Relaxed structures: Fm-3m Al(110) on Pnma ZrGe(110)

4 cells of Al(110) on 1 of ZrGe(110), with [1-10] along [001]; the film is strained by +1.6% and −4.0% in the plane and +1.1% along its normal. The learned potential PET-MAD placed the film on the substrate, for up to three pairs of terminations. DFT then relaxed up to 6 Å on each side of the interface, with the rest of the substrate held and the rest of the film rigid, and the same atoms of each slab alone.

The interface (Al36Ge14Zr14), relaxed in r2SCAN+rVV10:
64
Lattice="5.3993 0 0 0 8.0849 0 0 0 38.4" pbc="T T F"
Ge 3.235 2.324 7.403
Zr 0.528 3.167 7.351
Ge 0.763 5.801 7.669
Zr 3.346 4.989 8.376
Zr 1.976 0.031 8.793
Ge 4.604 7.355 8.95
Ge 1.893 2.669 9.585
Zr 4.684 1.843 9.955
Zr 0.683 5.005 10.469
Ge 3.525 4.18 10.945
Ge 0.777 7.62 11.216
Zr 3.388 6.822 11.648
Zr 1.993 1.842 12.184
Ge 4.578 1.045 12.598
Ge 1.878 4.489 12.928
Zr 4.699 3.686 13.374
Zr 0.723 6.837 13.858
Ge 3.532 6.024 14.315
Ge 0.829 1.394 14.637
Zr 3.417 0.575 15.101
Zr 2.033 3.729 15.587
Ge 4.649 2.912 15.99
Ge 1.905 6.366 16.36
Zr 4.715 5.547 16.81
Zr 0.785 0.643 17.261
Ge 3.596 7.885 17.788
Ge 0.797 3.287 18.159
Zr 3.438 2.563 18.41
Al 2.281 5.436 18.817
Al 4.82 4.743 19.76
Al 2.258 0.438 19.943
Al 5.032 0.566 19.926
Al 1.203 2.767 20.967
Al 1.047 6.461 21.121
Al 3.849 2.595 21.255
Al 3.722 6.65 21.289
Al 5.182 0.568 22.646
Al 2.463 4.58 22.639
Al 5.176 4.57 22.63
Al 2.433 0.576 22.675
Al 1.119 2.578 24.036
Al 1.107 6.615 24.01
Al 3.817 6.632 24.049
Al 3.826 2.566 24.059
Al 2.462 0.547 25.479
Al 5.162 0.547 25.479
Al 2.462 4.589 25.479
Al 5.162 4.589 25.479
Al 1.112 2.567 26.931
Al 3.812 2.567 26.931
Al 1.112 6.609 26.931
Al 3.812 6.609 26.931
Al 2.463 0.547 28.306
Al 5.162 0.547 28.306
Al 2.463 4.59 28.306
Al 5.162 4.59 28.306
Al 1.111 2.568 29.781
Al 3.811 2.568 29.781
Al 1.111 6.611 29.781
Al 3.811 6.611 29.781
Al 2.459 0.549 31.122
Al 5.159 0.549 31.122
Al 2.459 4.591 31.122
Al 5.159 4.591 31.122

The strained slab of Fm-3m Al(110) alone (Al36), relaxed in r2SCAN+rVV10:
36
Lattice="5.3993 0 0 0 8.0849 0 0 0 25.6" pbc="T T F"
Al 2.531 0.555 7.182
Al 5.231 0.555 7.182
Al 2.531 4.598 7.182
Al 5.231 4.598 7.182
Al 1.181 2.576 8.505
Al 3.881 2.576 8.505
Al 1.181 6.619 8.505
Al 3.881 6.619 8.505
Al 2.531 0.555 9.97
Al 5.231 0.555 9.97
Al 2.531 4.598 9.97
Al 5.231 4.598 9.969
Al 1.181 2.577 11.331
Al 3.881 2.577 11.331
Al 1.181 6.619 11.331
Al 3.881 6.619 11.331
Al 2.532 0.556 12.794
Al 5.231 0.556 12.794
Al 2.532 4.598 12.794
Al 5.231 4.598 12.794
Al 1.181 2.576 14.247
Al 3.881 2.576 14.247
Al 1.181 6.618 14.247
Al 3.881 6.618 14.247
Al 2.532 0.556 15.622
Al 5.231 0.556 15.622
Al 2.532 4.598 15.622
Al 5.231 4.598 15.622
Al 1.18 2.577 17.097
Al 3.88 2.577 17.097
Al 1.18 6.62 17.097
Al 3.88 6.62 17.097
Al 2.529 0.558 18.437
Al 5.228 0.558 18.437
Al 2.529 4.6 18.437
Al 5.228 4.6 18.437

The interface (Al36Ge14Zr14), relaxed in r2SCAN+rVV10:
64
Lattice="5.3993 0 0 0 8.0849 0 0 0 38.4" pbc="T T F"
Ge 0.64 5.754 7.16
Zr 3.322 5.12 7.815
Ge 4.634 7.476 8.283
Zr 1.991 8.077 8.349
Ge 1.979 2.696 8.73
Zr 4.74 1.869 9.45
Zr 0.687 4.982 9.871
Ge 3.518 4.162 10.323
Ge 0.749 7.614 10.669
Zr 3.386 6.816 11.06
Zr 1.98 1.883 11.544
Ge 4.551 1.051 12.033
Ge 1.874 4.515 12.335
Zr 4.693 3.694 12.777
Zr 0.707 6.824 13.28
Ge 3.52 6.035 13.688
Ge 0.838 1.408 14.046
Zr 3.432 0.587 14.493
Zr 2.031 3.737 15.003
Ge 4.626 2.913 15.476
Ge 1.905 6.388 15.7
Zr 4.705 5.564 16.134
Zr 0.761 0.612 16.678
Ge 3.49 7.921 17.174
Ge 0.941 3.199 17.576
Zr 3.667 2.39 18.019
Zr 1.731 5.737 18.33
Ge 4.393 5.852 18.858
Al 0.117 0.134 19.622
Al 2.772 8.083 19.806
Al 0.189 3.841 20.048
Al 2.873 3.996 20.246
Al 4.169 1.883 21.257
Al 1.501 6.058 21.345
Al 1.487 1.891 21.403
Al 4.222 6.036 21.502
Al 0.146 3.966 22.806
Al 0.142 8.012 22.769
Al 2.851 8.008 22.781
Al 2.855 3.975 22.88
Al 1.47 1.943 24.23
Al 4.185 1.942 24.203
Al 1.497 5.995 24.234
Al 4.201 5.979 24.269
Al 0.134 3.961 25.657
Al 2.833 3.961 25.657
Al 0.134 8.003 25.657
Al 2.833 8.003 25.657
Al 1.483 1.939 27.11
Al 4.183 1.939 27.11
Al 1.483 5.981 27.11
Al 4.183 5.981 27.11
Al 0.134 3.961 28.484
Al 2.834 3.961 28.484
Al 0.134 8.004 28.484
Al 2.834 8.004 28.484
Al 1.482 1.94 29.96
Al 4.181 1.94 29.96
Al 1.482 5.982 29.96
Al 4.181 5.982 29.96
Al 0.131 3.963 31.3
Al 2.83 3.963 31.3
Al 0.131 8.005 31.3
Al 2.83 8.005 31.3
